Relaxed structures from a DFT study of MoO(NH3)Cl3 adsorbed on Mo/N-terminated β-Mo2N(001)

They can include metastable forms and reference structures, such as a clean host or a free molecule. Learned potentials proposed many of the starting structures, and made any amorphous part.

A slab (Cl3H3Mo73N37O), relaxed in rev-vdW-DF2 with the first 72 atoms held:
117
Lattice="12.0037 0 0 -3.0009 9.0027 0 0 0 27.5" pbc="T T F"
Mo 1.511 1.5 6
Mo 7.512 1.5 6
Mo -1.49 4.501 6
Mo 4.511 4.501 6
Mo 1.51 7.502 6
Mo 7.512 7.502 6
N 0.01 0 6.094
N 6.012 0 6.094
N 3.011 3.001 6.094
N 9.013 3.001 6.094
N 0.01 6.002 6.094
N 6.012 6.002 6.094
Mo 4.511 1.5 6.189
Mo 10.513 1.5 6.189
Mo 1.511 4.501 6.189
Mo 7.512 4.501 6.189
Mo -1.49 7.502 6.189
Mo 4.511 7.502 6.189
Mo 3.011 0 7.997
Mo 9.013 0 7.997
Mo 0.01 3.001 7.997
Mo 6.012 3.001 7.997
Mo 3.011 6.002 7.997
Mo 9.013 6.002 7.997
N 1.511 1.5 8.091
N 7.512 1.5 8.091
N -1.49 4.501 8.091
N 4.511 4.501 8.091
N 1.51 7.502 8.091
N 7.512 7.502 8.091
Mo 0.01 0 8.185
Mo 6.012 0 8.185
Mo 3.011 3.001 8.185
Mo 9.013 3.001 8.185
Mo 0.01 6.002 8.185
Mo 6.012 6.002 8.185
Mo 4.511 1.5 9.993
Mo 10.513 1.5 9.993
Mo 1.511 4.501 9.993
Mo 7.512 4.501 9.993
Mo -1.49 7.502 9.993
Mo 4.511 7.502 9.993
N 3.011 0 10.088
N 9.013 0 10.088
N 0.01 3.001 10.088
N 6.012 3.001 10.088
N 3.011 6.002 10.088
N 9.013 6.002 10.088
Mo 1.511 1.5 10.182
Mo 7.512 1.5 10.182
Mo -1.49 4.501 10.182
Mo 4.511 4.501 10.182
Mo 1.51 7.502 10.182
Mo 7.512 7.502 10.182
Mo 0.01 0 11.99
Mo 6.012 0 11.99
Mo 3.011 3.001 11.99
Mo 9.013 3.001 11.99
Mo 0.01 6.002 11.99
Mo 6.012 6.002 11.99
N 4.511 1.5 12.084
N 10.513 1.5 12.084
N 1.511 4.501 12.084
N 7.512 4.501 12.084
N -1.49 7.502 12.084
N 4.511 7.502 12.084
Mo 3.011 0 12.178
Mo 9.013 0 12.178
Mo 0.01 3.001 12.178
Mo 6.012 3.001 12.178
Mo 3.011 6.002 12.178
Mo 9.013 6.002 12.178
N 3.021 2.991 14.049
N 8.997 3.013 14.046
N 0.01 5.999 14.034
N 3.013 9.002 14.049
N 0.003 0.01 14.051
Mo 1.509 1.47 14.145
Mo -1.487 4.531 14.14
N 6.012 6.005 14.052
Mo 1.492 7.492 14.128
Mo 7.534 7.515 14.14
Mo 4.542 1.528 14.247
Mo 7.509 1.498 14.157
Mo 4.514 4.501 14.157
Mo 7.477 4.479 14.248
Mo 10.503 1.516 14.252
Mo 1.505 4.493 14.258
Mo -1.483 7.496 14.254
Mo 4.515 7.508 14.259
Mo 6.048 0.018 16.044
Mo 0.007 3.003 15.957
Mo 3.007 3.049 16.038
Mo 6.007 3.003 15.964
Mo 9.006 2.969 16.035
Mo 3.019 6.008 15.967
Mo 5.968 5.993 16.046
Mo 6 9.002 15.973
Mo 9.03 6.034 16.063
Mo -2.942 8.968 16.136
Mo -0.01 8.976 16.061
N 1.516 1.562 16.245
N 10.504 4.451 16.248
Mo -0.051 6.05 16.185
N 1.572 7.494 16.225
N 7.444 7.516 16.233
N 7.502 1.517 16.354
N 4.515 4.492 16.358
Mo -1.437 7.46 18.108
O -0.118 6.12 18.163
Cl 3.233 0.203 18.505
Cl 8.795 5.816 18.508
Cl 11.833 0.205 18.598
N -1.253 7.274 20.368
H -0.527 6.561 20.495
H -2.114 6.952 20.816
H -0.949 8.14 20.821

A slab (Cl3H3Mo73N37O), relaxed in rev-vdW-DF2 with the first 72 atoms held:
117
Lattice="12.0037 0 0 -3.0009 9.0027 0 0 0 27.5" pbc="T T F"
Mo 1.511 1.5 6
Mo 7.512 1.5 6
Mo -1.49 4.501 6
Mo 4.511 4.501 6
Mo 1.51 7.502 6
Mo 7.512 7.502 6
N 0.01 0 6.094
N 6.012 0 6.094
N 3.011 3.001 6.094
N 9.013 3.001 6.094
N 0.01 6.002 6.094
N 6.012 6.002 6.094
Mo 4.511 1.5 6.189
Mo 10.513 1.5 6.189
Mo 1.511 4.501 6.189
Mo 7.512 4.501 6.189
Mo -1.49 7.502 6.189
Mo 4.511 7.502 6.189
Mo 3.011 0 7.997
Mo 9.013 0 7.997
Mo 0.01 3.001 7.997
Mo 6.012 3.001 7.997
Mo 3.011 6.002 7.997
Mo 9.013 6.002 7.997
N 1.511 1.5 8.091
N 7.512 1.5 8.091
N -1.49 4.501 8.091
N 4.511 4.501 8.091
N 1.51 7.502 8.091
N 7.512 7.502 8.091
Mo 0.01 0 8.185
Mo 6.012 0 8.185
Mo 3.011 3.001 8.185
Mo 9.013 3.001 8.185
Mo 0.01 6.002 8.185
Mo 6.012 6.002 8.185
Mo 4.511 1.5 9.993
Mo 10.513 1.5 9.993
Mo 1.511 4.501 9.993
Mo 7.512 4.501 9.993
Mo -1.49 7.502 9.993
Mo 4.511 7.502 9.993
N 3.011 0 10.088
N 9.013 0 10.088
N 0.01 3.001 10.088
N 6.012 3.001 10.088
N 3.011 6.002 10.088
N 9.013 6.002 10.088
Mo 1.511 1.5 10.182
Mo 7.512 1.5 10.182
Mo -1.49 4.501 10.182
Mo 4.511 4.501 10.182
Mo 1.51 7.502 10.182
Mo 7.512 7.502 10.182
Mo 0.01 0 11.99
Mo 6.012 0 11.99
Mo 3.011 3.001 11.99
Mo 9.013 3.001 11.99
Mo 0.01 6.002 11.99
Mo 6.012 6.002 11.99
N 4.511 1.5 12.084
N 10.513 1.5 12.084
N 1.511 4.501 12.084
N 7.512 4.501 12.084
N -1.49 7.502 12.084
N 4.511 7.502 12.084
Mo 3.011 0 12.178
Mo 9.013 0 12.178
Mo 0.01 3.001 12.178
Mo 6.012 3.001 12.178
Mo 3.011 6.002 12.178
Mo 9.013 6.002 12.178
N 6.005 0.003 14.041
N 2.997 3.013 14.047
N 6.015 5.995 14.041
N 9.024 2.985 14.053
Mo 4.527 4.506 14.116
N 0.006 6.003 14.051
Mo 1.51 7.522 14.116
N -2.995 9.001 14.057
Mo 1.5 1.509 14.158
Mo 7.513 1.47 14.153
Mo -1.482 4.497 14.159
Mo 4.514 7.505 14.247
Mo 7.487 7.496 14.154
Mo 4.514 1.525 14.251
Mo 10.542 1.521 14.254
Mo 1.47 4.472 14.252
Mo 7.512 4.478 14.251
Mo -1.487 7.508 14.264
Mo 0.013 3.004 15.971
Mo 3 2.967 16.037
Mo 6.013 3.006 15.959
Mo 9.029 3.035 16.042
Mo -0.028 5.987 16.047
Mo 9.032 6.008 15.968
Mo -0.001 9 15.966
Mo 0.049 0.016 16.051
Mo 3.036 6.035 16.094
Mo 5.971 6.059 16.11
Mo 3.075 8.97 16.11
Mo 6.003 8.986 16.1
N 4.516 4.448 16.224
N 1.444 7.525 16.217
N 7.585 7.491 16.249
N 7.52 1.559 16.254
N 1.502 1.516 16.357
N -1.479 4.491 16.359
O 3.109 6.113 18.079
Mo 4.43 7.424 18.087
Cl 5.78 0.207 18.546
Cl 6.204 5.761 18.547
Cl 9.174 0.149 18.571
N 4.229 7.231 20.347
H 3.476 6.549 20.48
H 5.078 6.872 20.79
H 3.961 8.108 20.8
